Relaxed structures: BaAu2SnSeS3

In BaAu2SnSeS3, every S atom was replaced by O or Te. Each began in the structure of BaAu2SnSeS3, and the atoms and the lattice relaxed within its symmetry.

BaAu2SnSeS3 (P1), relaxed in PBEsol:
8
Lattice="-3.2349 3.8938 4.0928 3.3102 -3.8334 4.0939 3.2693 3.8617 -4.0342" pbc="T T T"
S 1.957 2.444 -1.388
Sn 3.27 3.882 0.084
Au -0.019 3.915 1.475
S 1.872 5.272 1.513
Se 1.472 1.459 2.6
Au 3.386 -0.049 2.653
Ba 3.285 -3.793 4.085
S 1.429 -1.304 5.587

BaAu2SnSeS3 (P1), relaxed in HISS:
8
Lattice="-3.2742 4.039 4.0912 3.3358 -4.0609 4.1613 3.2754 4.0616 -4.1124" pbc="T T T"
S 1.951 2.676 -1.427
Ba 6.572 0.028 0.03
Sn 3.282 4.035 0.039
Au -0.025 4.054 1.479
S 1.892 5.367 1.47
Au 3.396 -0.053 2.644
Se 1.45 1.405 2.655
S 1.412 -1.341 5.592

BaAu2SnTe3Se (P1), relaxed in HISS:
8
Lattice="-3.5739 4.4189 4.3963 3.5732 -4.3496 4.3268 3.6201 4.3875 -4.328" pbc="T T T"
Te 1.996 2.886 -1.593
Ba 0.155 0.083 0.059
Au 0.035 4.403 1.576
Te 2.088 5.987 1.611
Au 3.49 0.081 2.834
Se 1.486 1.486 2.816
Sn 0.033 0.032 4.31
Te 1.573 -1.553 5.934
